Relaxed point defects in BaBi2O4 (C2/m)

Each is one defect in a periodic cell, named by the atoms that it adds and removes. Nearby atoms may have rearranged, and its site needn't be the most stable one. Unless it was free, the lattice is the bulk crystal's, which may come from another functional.

One interstitial Fe atom (Ba8Bi16FeO32, charge +2, atomic moments summing to 3.9 μB), loosely relaxed in r2SCAN+rVV10:
57
Lattice="0.4876 -8.8505 -6.0565 -0.4876 -8.8505 6.0565 -9.3063 -2.2126 -6.5615" pbc="T T T"
Ba -3.934 -8.849 -7.866
Bi -7.311 -15.496 -7.605
O -5.685 -6.644 -7.59
Bi -7.387 -11.032 -7.546
O -5.359 -10.998 -7.345
Bi -7.831 -6.613 -7.342
O -7.493 -13.27 -6.941
O -7.656 -8.834 -6.813
O -7.577 -4.411 -6.793
O -1.295 -11.012 -5.672
O -7.849 -15.494 -5.434
O -3.457 -13.107 -5.36
O -7.744 -11.099 -5.398
O -7.671 -2.152 -5.394
O -3.588 -8.843 -5.235
O -7.934 -6.617 -5.198
Ba -4.166 -15.546 -5.1
Bi -1.564 -8.838 -4.956
Bi -8.176 -17.7 -4.934
Bi -8.188 -13.295 -4.945
Ba -5.044 -6.618 -4.789
Ba -4.963 -11.089 -4.73
Bi -8.176 -8.911 -4.735
Bi -8.132 -4.317 -4.724
O -6.32 -17.304 -3.927
O -6.344 -13.673 -3.9
O -6.352 -8.855 -3.836
O -6.308 -4.407 -3.82
Fe -6.542 -15.486 -3.436
O -2.956 -11.114 -2.711
O -3.026 -6.639 -2.741
O -3.029 -2.154 -2.71
O -3.064 -15.501 -2.64
Ba -4.377 -8.917 -2.001
Ba -4.387 -13.278 -1.864
Ba -4.419 -4.363 -1.927
Bi -1.247 -15.498 -1.664
Bi -1.154 -11.171 -1.712
Bi -1.265 -6.638 -1.689
Bi -1.244 -2.116 -1.701
Bi -7.85 -11.084 -1.495
O -5.824 -11.105 -1.356
O -5.787 -6.664 -1.369
O -1.607 -13.319 -1.052
O -1.347 -8.909 -1.12
O -1.472 -4.375 -1.083
O -1.623 -17.674 -1.038
O -8.034 -8.854 -0.895
O -1.983 -6.651 0.333
O -1.725 -15.498 0.445
O -1.542 -11.129 0.42
O -3.84 -9.096 0.597
O -4.046 -13.272 0.757
Bi -1.845 -8.961 0.97
Bi -1.935 -4.289 1.025
Bi -2.027 -13.326 1.082
Ba -5.398 -11.047 1.302

One interstitial Fe atom (Ba8Bi16FeO32, charge +4, atomic moments summing to 3.8 μB), loosely relaxed in r2SCAN+rVV10:
57
Lattice="0.4876 -8.8505 -6.0565 -0.4876 -8.8505 6.0565 -9.3063 -2.2126 -6.5615" pbc="T T T"
O -7.624 -11.069 -11.553
Ba -3.739 -8.87 -7.838
Bi -7.315 -11.091 -7.688
Bi -7.299 -6.62 -7.683
O -5.283 -11.025 -7.587
Bi -7.379 -15.351 -7.491
O -7.473 -8.859 -7.113
O -7.028 -13.342 -6.719
O -7.001 -4.382 -6.709
O -1.36 -11.099 -5.663
O -7.775 -11.065 -5.584
O -7.732 -6.655 -5.576
O -8.091 -15.513 -5.466
O -3.558 -13.271 -5.186
O -3.409 -8.808 -5.238
Bi -8.061 -8.858 -5
Bi -1.357 -8.946 -5.004
Bi -8.382 -17.719 -4.865
Bi -8.112 -13.163 -4.851
Ba -4.927 -11.074 -4.93
Ba -4.922 -6.62 -4.924
Bi -8.1 -4.563 -4.847
O -6.224 -17.737 -4.445
Ba -4.92 -2.526 -4.387
Ba -4.94 -15.257 -4.329
O -6.27 -8.869 -4.014
O -6.456 -13.081 -3.629
O -6.443 -4.637 -3.621
O -2.884 -11.166 -2.777
O -2.994 -6.541 -2.76
O -2.979 -2.304 -2.675
O -2.951 -15.405 -2.529
Ba -4.086 -8.863 -2.414
Ba -4.383 -13.103 -1.741
Bi -1.256 -6.591 -1.651
Ba -4.453 -4.632 -1.679
Bi -1.101 -15.461 -1.636
Bi -1.183 -11.102 -1.633
Bi -1.216 -2.3 -1.649
O -5.757 -15.551 -1.55
Bi -7.862 -11.242 -1.456
O -1.462 -17.706 -1.072
O -1.643 -8.868 -1.122
O -1.457 -13.282 -1.007
O -1.573 -4.45 -1.017
O -5.889 -10.606 -0.948
O -5.895 -7.122 -0.918
O -7.852 -8.867 -0.776
Fe -6.119 -8.873 -0.154
O -1.926 -11.051 0.38
O -4.395 -8.873 0.436
O -2.027 -6.665 0.36
O -1.239 -15.49 0.543
O -3.951 -13.347 0.766
Bi -2.273 -8.841 0.901
Bi -1.934 -13.222 1.117
Bi -2.024 -4.441 1.117

One interstitial Fe atom (Ba8Bi16FeO32, atomic moments summing to 2.4 μB), loosely relaxed in r2SCAN+rVV10:
57
Lattice="0.4876 -8.8505 -6.0565 -0.4876 -8.8505 6.0565 -9.3063 -2.2126 -6.5615" pbc="T T T"
Ba -3.941 -8.808 -7.846
Bi -7.282 -15.493 -7.71
Bi -7.372 -11.043 -7.548
Bi -7.724 -6.616 -7.364
O -5.566 -6.649 -7.364
O -5.327 -11.005 -7.347
O -7.488 -13.277 -6.985
O -7.645 -8.865 -6.804
O -7.556 -4.386 -6.787
O -1.258 -11.022 -5.694
O -7.835 -15.496 -5.6
O -3.455 -13.118 -5.364
O -7.738 -11.127 -5.397
O -7.671 -2.128 -5.394
O -3.563 -8.87 -5.221
Ba -4.25 -15.529 -5.088
O -7.857 -6.624 -5.078
Bi -1.528 -8.844 -4.976
Bi -8.162 -17.642 -4.938
Bi -8.167 -13.355 -4.946
Ba -4.971 -11.107 -4.723
Bi -8.146 -8.895 -4.714
Ba -5.031 -6.622 -4.725
Bi -8.114 -4.342 -4.71
O -6.301 -17.309 -3.902
O -6.318 -13.687 -3.877
O -6.3 -8.904 -3.831
O -6.269 -4.367 -3.817
Fe -6.586 -15.496 -3.412
O -2.965 -6.636 -2.795
O -3.022 -15.499 -2.686
O -2.958 -11.135 -2.724
O -3.005 -2.126 -2.734
Ba -4.318 -8.92 -2.005
Ba -4.369 -4.35 -1.944
Ba -4.413 -13.329 -1.83
Bi -1.208 -15.496 -1.691
Bi -1.142 -11.174 -1.741
Bi -1.216 -6.622 -1.715
Bi -1.205 -2.129 -1.732
Bi -7.835 -11.075 -1.496
O -5.791 -11.095 -1.355
O -5.739 -6.66 -1.439
O -1.585 -17.674 -1.055
O -1.591 -13.318 -1.067
O -1.368 -8.9 -1.147
O -1.54 -4.376 -1.144
O -8.031 -8.848 -0.944
O -1.991 -6.645 0.3
O -1.741 -15.497 0.41
O -1.569 -11.116 0.389
O -3.857 -9.058 0.606
O -4.036 -13.249 0.786
Bi -1.846 -8.934 0.953
Bi -1.917 -4.324 0.984
Bi -2.007 -13.316 1.07
Ba -5.413 -11.026 1.304

One interstitial Fe atom (Ba8Bi16FeO32, charge +1, atomic moments summing to 3.1 μB), loosely relaxed in r2SCAN+rVV10:
57
Lattice="0.4876 -8.8505 -6.0565 -0.4876 -8.8505 6.0565 -9.3063 -2.2126 -6.5615" pbc="T T T"
Ba -3.953 -8.845 -7.865
Bi -7.317 -15.502 -7.577
Bi -7.41 -11.042 -7.527
O -5.69 -6.659 -7.543
Bi -7.864 -6.616 -7.4
O -5.373 -11.008 -7.339
O -7.536 -13.273 -6.925
O -7.68 -8.847 -6.824
O -7.593 -4.4 -6.809
O -1.278 -11.022 -5.681
O -7.786 -15.484 -5.403
O -3.461 -13.118 -5.372
O -7.747 -11.092 -5.38
O -7.678 -2.159 -5.368
O -3.582 -8.853 -5.238
O -7.875 -6.619 -5.167
Ba -4.235 -15.543 -5.068
Bi -1.56 -8.835 -4.972
Bi -8.127 -13.3 -4.872
Bi -8.09 -17.669 -4.828
Ba -5.047 -6.622 -4.784
Ba -4.965 -11.102 -4.726
Bi -8.156 -8.879 -4.733
Bi -8.11 -4.345 -4.727
O -6.176 -17.362 -3.987
O -6.231 -13.616 -3.979
O -6.32 -8.871 -3.846
O -6.278 -4.392 -3.829
Fe -6.607 -15.475 -3.358
O -3.025 -6.647 -2.764
O -2.971 -11.127 -2.71
O -3.045 -2.139 -2.72
O -3.07 -15.499 -2.635
Ba -4.373 -8.921 -2.01
Ba -4.414 -13.284 -1.865
Ba -4.418 -4.361 -1.938
Bi -1.248 -15.501 -1.663
Bi -1.17 -11.171 -1.71
Bi -1.264 -6.638 -1.7
Bi -1.253 -2.124 -1.719
Bi -7.874 -11.064 -1.465
O -5.84 -11.096 -1.354
O -5.782 -6.662 -1.381
O -1.615 -17.681 -1.051
O -1.589 -13.323 -1.058
O -1.361 -8.907 -1.139
O -1.551 -4.378 -1.135
O -8.053 -8.841 -0.856
O -1.973 -6.651 0.322
O -1.795 -15.501 0.425
O -1.597 -11.124 0.406
O -3.841 -9.069 0.58
O -4.042 -13.271 0.754
Bi -1.847 -8.961 0.954
Bi -1.941 -4.309 0.987
Bi -2.026 -13.326 1.072
Ba -5.393 -11.026 1.295

One interstitial Fe atom (Ba8Bi16FeO32, charge +3, atomic moments summing to 2.9 μB), loosely relaxed in r2SCAN+rVV10:
57
Lattice="0.4876 -8.8505 -6.0565 -0.4876 -8.8505 6.0565 -9.3063 -2.2126 -6.5615" pbc="T T T"
Ba -3.941 -8.843 -7.923
Bi -7.369 -11.013 -7.552
Bi -7.279 -15.5 -7.548
O -5.35 -10.998 -7.354
Bi -7.852 -6.622 -7.396
O -7.517 -13.284 -6.915
O -7.572 -8.822 -6.826
O -7.511 -4.438 -6.807
O -1.335 -11.014 -5.684
O -7.729 -11.085 -5.397
O -7.693 -2.182 -5.391
O -7.8 -15.498 -5.274
O -3.456 -13.107 -5.31
O -3.582 -8.809 -5.301
O -7.841 -6.627 -5.255
Ba -4.145 -15.538 -5.016
Bi -8.289 -13.207 -4.965
Bi -1.565 -8.856 -4.972
Bi -8.297 -17.794 -4.949
Ba -4.933 -11.035 -4.738
Bi -8.14 -8.879 -4.749
Ba -4.995 -6.618 -4.739
Bi -8.112 -4.369 -4.739
O -6.452 -17.288 -3.887
O -6.454 -13.71 -3.874
O -6.34 -8.842 -3.8
O -6.314 -4.428 -3.78
Fe -6.707 -15.494 -3.653
O -3.048 -6.623 -2.751
O -2.962 -11.109 -2.705
O -3.031 -2.173 -2.704
O -3.036 -15.493 -2.595
O -6.199 -15.496 -1.924
Ba -4.397 -13.28 -1.905
Ba -4.372 -8.928 -1.928
Ba -4.414 -4.357 -1.873
Bi -1.204 -15.486 -1.662
Bi -1.153 -11.153 -1.72
Bi -1.292 -6.653 -1.69
Bi -1.248 -2.109 -1.702
Bi -7.843 -11.108 -1.498
O -5.824 -11.11 -1.343
O -5.765 -6.665 -1.297
O -1.42 -8.904 -1.117
O -1.399 -4.382 -1.051
O -1.597 -17.663 -1.041
O -1.584 -13.302 -1.049
O -8.057 -8.85 -0.859
O -2.008 -6.646 0.335
O -1.469 -11.112 0.437
O -1.584 -15.488 0.477
O -4.034 -13.288 0.711
O -3.863 -9.102 0.683
Bi -1.857 -8.935 0.986
Bi -1.93 -4.284 1.043
Bi -2.019 -13.314 1.078
Ba -5.405 -11.096 1.308
